Relaxed point defects in Sb3As3Se16W8 (P3)

Each is one defect in a periodic cell, named by the atoms that it adds and removes. Nearby atoms may have rearranged, and its site needn't be the most stable one. Unless it was free, the lattice is the bulk crystal's, which may come from another functional.

As in place of one Se atom (As22Sb21Se111W56, charge -1), relaxed in r2SCAN+rVV10:
210
Lattice="16.5094 -5.719 0 13.2075 11.4381 0 0 0 18.6088" pbc="T T T"
Sb 12.118 -1.917 0.743
Sb 8.811 0.014 0.747
Sb 15.414 0.017 0.747
Sb 12.096 1.902 0.744
Sb 18.695 1.898 0.747
Sb 8.816 3.8 0.746
Sb 15.419 3.804 0.745
Sb 22.023 3.801 0.743
Sb 12.113 5.731 0.743
Sb 18.711 5.731 0.744
Sb 25.318 5.727 0.744
Sb 8.793 7.615 0.747
Sb 15.397 7.621 0.747
Sb 22.002 7.617 0.744
Sb 12.119 9.52 0.748
Sb 15.394 -3.819 0.762
Sb 18.714 -1.909 0.789
Sb 2.199 0.004 0.791
Sb 22.016 0.014 0.763
Sb 5.497 1.9 0.791
Sb 18.725 9.516 0.761
Se 13.216 -3.813 4.422
Se 16.54 -3.815 4.434
Se 8.248 -0.962 4.432
Se 14.856 -0.965 4.429
Se 18.167 -0.959 4.434
Se 21.456 -0.978 4.433
Se 4.946 -0.934 4.433
Se 11.553 -0.944 4.43
As 3.307 1.904 4.374
Se 6.607 1.905 4.434
Se 9.906 1.907 4.421
Se 13.222 1.904 4.429
Se 16.515 1.898 4.421
Se 19.828 1.895 4.432
Se 23.12 1.9 4.422
Se 18.161 4.749 4.43
Se 8.257 4.774 4.429
Se 11.558 4.756 4.429
Se 14.86 4.771 4.429
Se 21.463 4.77 4.43
Se 24.767 4.755 4.43
Se 28.073 4.777 4.432
Se 9.926 7.625 4.43
Se 13.218 7.626 4.422
Se 16.527 7.621 4.429
Se 19.814 7.624 4.422
Se 23.128 7.624 4.43
Se 14.866 10.484 4.434
W 14.865 -4.76 6.093
W 6.601 -1.912 6.093
W 9.907 -1.908 6.091
W 13.203 -1.907 6.09
W 16.508 -1.906 6.093
W 19.809 -1.927 6.092
W 8.263 0.948 6.093
W 14.864 0.945 6.09
W 21.474 0.945 6.093
W 1.675 0.954 6.092
W 4.946 0.965 6.092
W 11.56 0.959 6.089
W 18.166 0.955 6.093
W 6.615 3.814 6.093
W 9.906 3.812 6.09
W 13.213 3.81 6.091
W 16.508 3.804 6.089
W 19.817 3.806 6.091
W 23.115 3.807 6.089
W 26.423 3.812 6.092
W 8.266 6.676 6.09
W 11.57 6.666 6.089
W 14.868 6.672 6.09
W 18.168 6.66 6.09
W 21.467 6.674 6.089
W 24.773 6.667 6.089
W 13.209 9.527 6.093
W 16.514 9.522 6.093
Se 13.212 -3.812 7.753
Se 16.52 -3.811 7.754
Se 4.953 -0.954 7.754
Se 8.254 -0.958 7.754
Se 14.857 -0.958 7.755
Se 18.159 -0.954 7.755
Se 21.47 -0.962 7.754
Se 11.556 -0.949 7.753
Se 3.308 1.904 7.763
Se 6.615 1.909 7.755
Se 9.91 1.907 7.754
Se 13.216 1.904 7.753
Se 16.513 1.901 7.754
Se 19.823 1.899 7.754
Se 23.122 1.903 7.753
Se 8.262 4.77 7.755
Se 11.561 4.761 7.753
Se 14.863 4.765 7.753
Se 18.164 4.754 7.752
Se 21.467 4.765 7.752
Se 24.768 4.761 7.752
Se 28.073 4.77 7.754
Se 9.92 7.624 7.753
Se 13.217 7.622 7.754
Se 16.521 7.618 7.755
Se 19.815 7.62 7.753
Se 23.122 7.623 7.752
Se 14.866 10.475 7.755
Se 14.861 -4.762 11.015
Se 6.598 -1.906 11.015
Se 9.905 -1.906 11.015
Se 13.203 -1.906 11.015
Se 16.51 -1.907 11.015
Se 19.806 -1.906 11.016
Se 1.653 0.949 11.016
Se 8.255 0.949 11.015
Se 14.86 0.949 11.016
Se 21.463 0.948 11.015
Se 4.955 0.957 11.016
Se 11.559 0.957 11.016
Se 18.163 0.956 11.015
Se 6.603 3.812 11.015
Se 9.9 3.813 11.016
Se 13.207 3.813 11.015
Se 16.504 3.813 11.016
Se 19.811 3.813 11.015
Se 23.108 3.813 11.015
Se 26.415 3.813 11.015
Se 8.256 6.676 11.015
Se 11.558 6.668 11.016
Se 14.86 6.676 11.015
Se 18.162 6.668 11.015
Se 21.464 6.676 11.015
Se 24.765 6.668 11.015
Se 13.203 9.533 11.016
Se 16.508 9.532 11.015
W 13.208 -3.813 12.679
W 16.515 -3.811 12.681
W 8.253 -0.958 12.68
W 14.858 -0.959 12.68
W 21.461 -0.959 12.681
W 4.949 -0.949 12.681
W 11.553 -0.949 12.68
W 18.157 -0.949 12.681
W 3.302 1.906 12.68
W 6.609 1.908 12.681
W 9.905 1.906 12.679
W 13.213 1.908 12.68
W 16.51 1.906 12.679
W 19.817 1.908 12.68
W 23.113 1.906 12.679
W 8.25 4.77 12.68
W 11.555 4.761 12.68
W 14.854 4.77 12.68
W 18.159 4.761 12.68
W 21.458 4.77 12.68
W 24.763 4.761 12.68
W 28.062 4.77 12.68
W 9.91 7.627 12.68
W 13.207 7.626 12.679
W 16.515 7.628 12.68
W 19.811 7.626 12.679
W 23.119 7.627 12.68
W 14.857 10.48 12.681
Se 14.863 -4.757 14.342
Se 6.593 -1.906 14.342
Se 9.905 -1.906 14.35
Se 13.197 -1.906 14.342
Se 19.801 -1.906 14.344
Se 1.655 0.945 14.344
Se 8.259 0.944 14.342
Se 14.863 0.945 14.342
Se 21.466 0.945 14.342
Se 4.957 0.961 14.344
Se 11.561 0.962 14.342
Se 18.165 0.961 14.342
Se 9.895 3.813 14.342
Se 13.207 3.813 14.349
Se 16.499 3.813 14.342
Se 19.811 3.813 14.349
Se 23.103 3.813 14.341
Se 26.414 3.813 14.349
Se 8.259 6.681 14.342
Se 11.56 6.664 14.342
Se 14.863 6.681 14.342
Se 18.164 6.664 14.342
Se 21.467 6.681 14.342
Se 24.768 6.663 14.342
Se 13.197 9.532 14.343
Se 16.509 -1.906 14.35
Se 6.603 3.813 14.351
Se 16.509 9.532 14.35
As 10.994 -3.806 17.845
As 11.004 -0.011 17.843
As 17.611 -0.019 17.848
As 14.295 1.916 17.844
As 20.897 1.908 17.85
As 11.014 3.821 17.844
As 17.619 3.819 17.845
As 24.224 3.816 17.845
As 7.696 5.704 17.849
As 14.308 5.709 17.843
As 20.907 5.707 17.844
As 27.517 5.71 17.85
As 10.992 7.634 17.846
As 17.597 7.639 17.848
As 17.606 -3.806 17.882
As 7.711 -1.896 17.85
As 14.323 -1.9 17.851
As 4.395 -0.004 17.885
As 7.68 1.914 17.851
As 4.405 3.812 17.885
As 14.321 9.548 17.851
